Relaxed structures: P41212 SiO2(100) on I4/mcm RbN3(112)

3 cells of SiO2(100) on 2 of RbN3(112), with [011] along [1-10]; the film is strained by +4.7% and −4.6% in the plane and −0.4% along its normal. The learned potential PET-MAD placed the film on the substrate, for up to three pairs of terminations. DFT then relaxed up to 6 Å on each side of the interface, with the rest of the substrate held and the rest of the film rigid, and the same atoms of each slab alone.

The strained slab of P41212 SiO2(100) alone (96 O and 48 Si atoms), relaxed in r2SCAN+rVV10:
144
Lattice="0 8.8459 0 -11.5056 0 0 0 0 32" pbc="T T F"
O -6.6 2.295 6.907
O -10.435 5.243 6.907
O -2.764 8.192 6.907
O -3.828 2.678 6.979
O -7.663 5.626 6.979
O -11.498 8.574 6.979
Si -5.38 2.861 7.615
Si -9.215 5.81 7.615
Si -1.544 8.758 7.615
Si -2.434 2.816 7.657
Si -6.269 5.765 7.657
Si -10.104 8.713 7.657
O -1.468 1.613 7.817
O -5.302 4.561 7.817
O -9.138 7.51 7.817
O -9.637 1.269 8.198
O -1.966 4.218 8.198
O -5.801 7.166 8.197
O -5.109 2.381 9.195
O -8.944 5.329 9.195
O -1.274 8.278 9.195
Si -9.212 1.804 9.693
Si -1.542 4.753 9.693
Si -5.377 7.701 9.693
O -7.694 2.288 9.81
O -0.024 5.237 9.81
O -3.859 8.185 9.81
O -6.308 0.106 10.069
O -10.143 3.055 10.069
O -2.473 6.004 10.069
Si -6.221 1.725 10.164
Si -10.057 4.674 10.164
Si -2.386 7.623 10.164
O -9.497 0.498 10.606
O -1.827 3.447 10.606
O -5.662 6.395 10.606
O -5.907 2.141 11.695
O -9.743 5.09 11.696
O -2.072 8.038 11.695
Si -1.922 2.894 12.119
Si -5.758 5.843 12.119
Si -9.593 8.791 12.119
O -0.988 1.577 12.312
O -4.823 4.526 12.312
O -8.658 7.475 12.312
O -3.394 2.345 12.424
O -7.229 5.293 12.424
O -11.065 8.242 12.424
Si -4.87 2.929 12.644
Si -8.706 5.878 12.644
Si -1.035 8.827 12.644
O -9.221 1.19 13.082
O -1.551 4.139 13.082
O -5.386 7.088 13.082
O -5.248 2.623 14.181
O -9.083 5.572 14.181
O -1.413 8.52 14.181
Si -9.178 1.778 14.586
Si -1.508 4.726 14.586
Si -5.343 7.675 14.586
O -6.276 0.147 14.781
O -10.111 3.095 14.781
O -2.441 6.044 14.781
O -7.707 2.33 14.891
O -0.037 5.279 14.891
O -3.872 8.228 14.891
Si -6.232 1.745 15.111
Si -10.067 4.693 15.111
Si -2.397 7.642 15.111
O -9.551 0.533 15.549
O -1.88 3.482 15.549
O -5.715 6.431 15.549
O -5.853 2.048 16.648
O -9.688 4.997 16.648
O -2.018 7.945 16.648
Si -1.922 2.894 17.052
Si -5.758 5.843 17.052
Si -9.593 8.791 17.052
O -0.988 1.577 17.245
O -4.823 4.526 17.245
O -8.658 7.475 17.245
O -3.394 2.345 17.357
O -7.229 5.293 17.357
O -11.065 8.242 17.357
Si -4.87 2.929 17.577
Si -8.706 5.878 17.577
Si -1.035 8.827 17.577
O -9.221 1.19 18.015
O -1.551 4.139 18.015
O -5.386 7.088 18.015
O -5.248 2.623 19.114
O -9.083 5.572 19.114
O -1.413 8.52 19.114
Si -9.178 1.778 19.519
Si -1.508 4.726 19.519
Si -5.343 7.675 19.519
O -6.276 0.147 19.714
O -10.111 3.095 19.714
O -2.441 6.044 19.714
O -7.707 2.33 19.824
O -0.037 5.279 19.824
O -3.872 8.228 19.824
Si -6.232 1.745 20.044
Si -10.067 4.693 20.044
Si -2.397 7.642 20.044
O -9.551 0.533 20.483
O -1.88 3.482 20.483
O -5.715 6.431 20.483
O -5.752 1.97 21.568
O -9.587 4.918 21.568
O -1.916 7.867 21.568
O -0.942 1.52 21.94
O -4.777 4.469 21.94
O -8.613 7.418 21.94
Si -1.832 2.869 21.977
Si -5.667 5.817 21.977
Si -9.502 8.766 21.977
O -3.311 2.403 22.444
O -7.146 5.352 22.444
O -10.982 8.3 22.444
Si -0.978 0.006 22.458
Si -4.814 2.955 22.458
Si -8.649 5.904 22.458
O -8.803 0.979 22.975
O -1.133 3.928 22.975
O -4.968 6.876 22.975
O -5.596 2.853 23.912
O -9.431 5.801 23.912
O -1.761 8.75 23.912
O -5.509 0.253 24.156
O -9.344 3.201 24.156
O -1.674 6.15 24.156
Si -6.341 1.542 24.388
Si -10.177 4.49 24.388
Si -2.506 7.439 24.388
Si -9.247 1.544 24.483
Si -1.577 4.492 24.483
Si -5.412 7.441 24.483
O -10.454 0.933 25.178
O -7.687 1.595 25.176
O -2.784 3.881 25.178
O -0.017 4.543 25.176
O -6.619 6.83 25.178
O -3.852 7.492 25.176

The interface (84 N, 96 O, 28 Rb and 48 Si atoms), relaxed in r2SCAN+rVV10:
256
Lattice="0 8.8459 0 -11.5056 0 0 0 0 53.76" pbc="T T F"
N -11.385 6.641 6.688
N -5.632 6.641 6.688
Rb -9.56 4.462 7.115
Rb -3.807 4.462 7.115
Rb -9.56 8.815 7.118
Rb -3.807 8.815 7.118
N -6.663 1.039 7.215
N -0.911 1.039 7.215
N -6.661 2.215 7.207
N -0.908 2.215 7.207
N -6.659 3.392 7.194
N -0.906 3.392 7.194
N -6.647 6.641 7.264
N -0.894 6.641 7.264
N -7.672 6.64 7.85
N -1.919 6.64 7.85
N -9.237 2.215 9.125
N -3.484 2.215 9.125
N -10.099 2.217 9.927
N -4.346 2.217 9.927
Rb -7.208 4.433 9.99
Rb -1.455 4.433 9.99
N -10.082 5.455 9.97
N -4.329 5.455 9.97
N -10.084 6.631 9.961
N -4.331 6.631 9.961
N -10.087 7.806 9.96
N -4.335 7.806 9.96
Rb -7.212 8.84 9.995
Rb -1.459 8.84 9.995
N -10.957 2.216 10.729
N -5.204 2.216 10.729
N -6.799 6.634 12.087
N -1.047 6.634 12.087
Rb -10.585 0 12.843
Rb -4.832 0 12.843
N -7.709 1.029 12.843
N -1.956 1.029 12.843
N -7.709 2.212 12.843
N -1.956 2.212 12.843
N -7.709 3.394 12.843
N -1.956 3.394 12.843
Rb -10.585 4.423 12.843
Rb -4.832 4.423 12.843
N -7.709 6.634 12.843
N -1.956 6.634 12.843
N -8.618 6.634 13.6
N -2.866 6.634 13.6
N -10.2 2.212 14.915
N -4.447 2.212 14.915
Rb -8.233 0 15.671
Rb -2.48 0 15.671
N -11.109 2.212 15.671
N -5.357 2.212 15.671
Rb -8.233 4.423 15.671
Rb -2.48 4.423 15.671
N -11.109 5.452 15.671
N -5.357 5.452 15.671
N -11.109 6.634 15.671
N -5.357 6.634 15.671
N -11.109 7.817 15.671
N -5.357 7.817 15.671
N -6.266 2.212 16.428
N -0.513 2.212 16.428
N -7.848 6.634 17.743
N -2.095 6.634 17.743
Rb -5.881 0 18.5
Rb -0.128 0 18.5
N -8.757 1.029 18.5
N -3.004 1.029 18.5
N -8.757 2.212 18.5
N -3.004 2.212 18.5
N -8.757 3.394 18.5
N -3.004 3.394 18.5
Rb -5.881 4.423 18.5
Rb -0.128 4.423 18.5
N -8.757 6.634 18.5
N -3.004 6.634 18.5
N -9.667 6.634 19.256
N -3.914 6.634 19.256
N -11.303 2.185 20.564
N -5.478 2.208 20.568
Rb -9.26 0.061 21.24
N -6.392 2.222 21.312
N -0.704 2.174 21.313
N -0.675 5.399 21.254
N -6.625 5.493 21.31
N -0.671 6.572 21.27
N -6.573 6.669 21.307
N -6.522 7.845 21.316
N -0.668 7.754 21.287
Rb -9.36 4.304 21.375
Rb -3.588 4.469 21.427
Rb -3.598 8.802 21.442
N -7.3 2.231 22.059
N -1.61 2.157 22.065
N -4.734 6.68 23.698
N -4.545 2.969 23.838
N -3.579 6.513 23.848
N -2.418 6.343 23.949
N -9.47 0.891 24.039
Rb -0.797 8.812 24.014
N -9.529 2.064 24.136
N -4.023 1.983 24.207
N -9.589 3.236 24.228
Rb -6.557 0.044 24.337
Rb -6.812 4.71 24.343
N -3.499 0.992 24.579
Rb -1.403 3.592 24.659
N -11.095 6.06 24.893
N -0.033 6.202 25.922
O -7.332 6.96 26.244
O -0.025 1.531 26.351
O -3.275 4.221 26.621
N -0.565 6.347 27.019
O -5.875 3.39 27.483
Si -0.553 0.792 27.57
Si -4.234 3.655 27.647
O -2.162 0.378 27.664
Si -7.94 6.838 27.651
O -9.543 6.507 27.773
Si -10.991 6.919 28.248
O -11.217 8.524 28.412
O -7.319 5.563 28.551
O -3.685 2.477 28.669
Si -6.484 4.257 28.713
O -7.793 8.106 28.704
Si -2.653 1.292 28.881
O -0.989 1.951 29.004
O -4.79 4.835 28.966
O -11.319 6.231 29.689
O -7.212 3.31 29.814
O -9.917 2.86 30.008
O -2.327 5.742 30.049
O -3.22 0.385 30.098
O -5.928 0.165 30.248
Si -11.493 2.55 30.241
Si -3.9 5.493 30.222
Si -7.487 8.514 30.204
O -4.538 6.898 30.621
O -8.307 0.986 30.665
Si -8.418 2.584 30.654
O -0.676 3.901 30.744
Si -0.842 5.511 30.679
Si -4.517 8.508 30.785
O -7.855 7.298 31.238
O -0.195 1.331 31.25
O -4.127 4.295 31.251
O -8.287 3.11 32.2
O -0.623 6.05 32.206
O -4.44 0.017 32.357
Si -0.45 0.809 32.729
Si -4.285 3.758 32.729
Si -8.12 6.706 32.729
O -3.35 2.441 32.922
O -7.186 5.39 32.922
O -11.021 8.338 32.922
O -1.922 0.26 33.034
O -5.757 3.208 33.034
O -9.592 6.157 33.034
Si -3.398 0.844 33.254
Si -7.233 3.793 33.254
Si -11.068 6.742 33.254
O -0.078 2.054 33.692
O -3.914 5.003 33.692
O -7.749 7.951 33.692
O -3.775 0.538 34.791
O -7.61 3.486 34.791
O -11.445 6.435 34.791
Si -0.035 2.642 35.196
Si -3.87 5.59 35.196
Si -7.705 8.539 35.196
O -8.638 1.01 35.391
O -0.968 3.959 35.391
O -4.803 6.908 35.391
O -6.235 0.245 35.501
O -10.07 3.194 35.501
O -2.4 6.143 35.501
Si -8.595 2.608 35.721
Si -0.924 5.557 35.721
Si -4.759 8.505 35.721
O -0.407 1.397 36.159
O -4.243 4.346 36.159
O -8.078 7.294 36.159
O -8.216 2.912 37.258
O -0.545 5.86 37.258
O -4.38 8.809 37.258
Si -0.45 0.809 37.662
Si -4.285 3.758 37.662
Si -8.12 6.706 37.662
O -3.35 2.441 37.855
O -7.186 5.39 37.855
O -11.021 8.338 37.855
O -1.922 0.26 37.967
O -5.757 3.208 37.967
O -9.592 6.157 37.967
Si -3.398 0.844 38.187
Si -7.233 3.793 38.187
Si -11.068 6.742 38.187
O -0.078 2.054 38.625
O -3.914 5.003 38.625
O -7.749 7.951 38.625
O -3.775 0.538 39.724
O -7.61 3.486 39.724
O -11.445 6.435 39.724
Si -0.035 2.642 40.129
Si -3.87 5.59 40.129
Si -7.705 8.539 40.129
O -8.638 1.01 40.324
O -0.968 3.959 40.324
O -4.803 6.908 40.324
O -6.235 0.245 40.434
O -10.07 3.194 40.434
O -2.4 6.143 40.434
Si -8.595 2.608 40.654
Si -0.924 5.557 40.654
Si -4.759 8.505 40.654
O -0.407 1.397 41.092
O -4.243 4.346 41.092
O -8.078 7.294 41.092
O -8.145 2.826 42.186
O -0.474 5.775 42.186
O -4.309 8.724 42.186
Si -0.363 0.697 42.535
O -3.293 2.324 42.504
Si -4.198 3.645 42.535
O -7.128 5.272 42.504
Si -8.033 6.594 42.535
O -10.963 8.221 42.504
O -1.826 0.28 43.043
O -5.661 3.228 43.043
O -9.496 6.177 43.043
Si -3.354 0.817 43.098
Si -7.189 3.765 43.098
Si -11.024 6.714 43.098
O -11.163 1.734 43.59
O -3.493 4.682 43.59
O -7.328 7.631 43.59
O -3.935 0.785 44.591
O -7.667 1.159 44.648
O -7.77 3.733 44.591
O -11.503 4.108 44.648
O -0.1 6.682 44.591
O -3.832 7.057 44.648
Si -10.718 2.769 44.682
Si -3.048 5.718 44.682
Si -6.883 8.666 44.682
O -9.639 2.366 45.722
Si -7.939 2.508 45.709
O -1.969 5.315 45.722
Si -0.269 5.457 45.709
O -5.804 8.263 45.722
Si -4.104 8.405 45.709
O -7.178 2.438 47.01
O -11.014 5.386 47.01
O -3.343 8.335 47.01

The strained slab of P41212 SiO2(100) alone (96 O and 48 Si atoms), relaxed in r2SCAN+rVV10:
144
Lattice="0 8.8459 0 -11.5056 0 0 0 0 33.6" pbc="T T F"
O -10.946 1.626 6.737
O -3.273 4.574 6.738
O -7.113 7.526 6.732
O -1.988 0.514 7.559
Si -0.356 0.838 7.638
O -5.822 3.465 7.558
Si -4.19 3.786 7.639
O -9.659 6.413 7.558
Si -8.027 6.738 7.636
O -3.589 2.562 8.575
O -7.42 5.515 8.57
O -11.259 8.46 8.574
Si -2.596 1.346 8.795
Si -6.431 4.297 8.793
Si -10.266 7.244 8.794
O -0.969 1.963 9.113
O -4.803 4.912 9.112
O -8.638 7.862 9.112
O -3.317 0.399 9.919
O -7.154 3.353 9.917
O -10.987 6.297 9.918
O -9.855 2.784 10.047
O -2.184 5.732 10.047
O -6.019 8.68 10.047
Si -11.446 2.549 10.301
Si -3.775 5.498 10.301
Si -7.611 8.447 10.301
Si -8.371 2.611 10.72
Si -0.7 5.558 10.721
Si -4.535 8.506 10.721
O -8.173 1.011 10.79
O -0.505 3.958 10.792
O -4.34 6.906 10.793
O -0.168 1.353 11.345
O -4.003 4.301 11.345
O -7.84 7.251 11.345
O -4.471 0.173 12.273
O -8.306 3.123 12.272
O -0.636 6.071 12.272
Si -0.473 0.809 12.807
Si -4.308 3.758 12.807
Si -8.143 6.706 12.807
O -3.374 2.441 13
O -7.209 5.39 13
O -11.044 8.338 13
O -1.945 0.26 13.112
O -5.78 3.208 13.112
O -9.615 6.157 13.112
Si -3.421 0.844 13.331
Si -7.256 3.793 13.331
Si -11.092 6.742 13.331
O -0.102 2.054 13.77
O -3.937 5.003 13.77
O -7.772 7.951 13.77
O -3.798 0.538 14.868
O -7.633 3.486 14.868
O -11.469 6.435 14.868
Si -0.058 2.642 15.273
Si -3.893 5.59 15.273
Si -7.729 8.539 15.273
O -8.662 1.01 15.469
O -0.991 3.959 15.469
O -4.826 6.908 15.469
O -6.258 0.245 15.578
O -10.093 3.194 15.578
O -2.423 6.143 15.578
Si -8.618 2.608 15.798
Si -0.947 5.557 15.798
Si -4.783 8.505 15.798
O -0.431 1.397 16.237
O -4.266 4.346 16.237
O -8.101 7.294 16.237
O -8.239 2.912 17.336
O -0.569 5.86 17.336
O -4.404 8.809 17.336
Si -0.473 0.809 17.74
Si -4.308 3.758 17.74
Si -8.143 6.706 17.74
O -3.374 2.441 17.933
O -7.209 5.39 17.933
O -11.044 8.338 17.933
O -1.945 0.26 18.045
O -5.78 3.208 18.045
O -9.615 6.157 18.045
Si -3.421 0.844 18.264
Si -7.256 3.793 18.264
Si -11.092 6.742 18.264
O -0.102 2.054 18.703
O -3.937 5.003 18.703
O -7.772 7.951 18.703
O -3.798 0.538 19.801
O -7.633 3.486 19.801
O -11.469 6.435 19.801
Si -0.058 2.642 20.206
Si -3.893 5.59 20.206
Si -7.729 8.539 20.206
O -8.662 1.01 20.402
O -0.991 3.959 20.402
O -4.826 6.908 20.402
O -6.258 0.245 20.512
O -10.093 3.194 20.512
O -2.423 6.143 20.512
Si -8.618 2.608 20.731
Si -0.947 5.557 20.731
Si -4.783 8.505 20.731
O -0.431 1.397 21.17
O -4.266 4.346 21.17
O -8.101 7.294 21.17
O -8.168 2.826 22.264
O -0.498 5.775 22.264
O -4.333 8.724 22.264
Si -0.386 0.697 22.613
O -3.316 2.324 22.582
Si -4.221 3.645 22.613
O -7.152 5.272 22.582
Si -8.056 6.594 22.613
O -10.987 8.221 22.582
O -1.849 0.28 23.121
O -5.684 3.228 23.121
O -9.52 6.177 23.121
Si -3.377 0.817 23.176
Si -7.212 3.765 23.176
Si -11.047 6.714 23.176
O -11.186 1.734 23.668
O -3.516 4.682 23.668
O -7.351 7.631 23.668
O -3.958 0.785 24.669
O -7.691 1.159 24.726
O -7.793 3.733 24.669
O -0.02 4.108 24.726
O -0.123 6.682 24.669
O -3.856 7.057 24.726
Si -10.742 2.769 24.76
Si -3.071 5.718 24.76
Si -6.906 8.666 24.76
O -9.662 2.366 25.8
Si -7.963 2.508 25.786
O -1.992 5.315 25.8
Si -0.292 5.457 25.786
O -5.827 8.263 25.8
Si -4.128 8.405 25.786
O -7.202 2.438 27.088
O -11.037 5.386 27.088
O -3.366 8.335 27.088
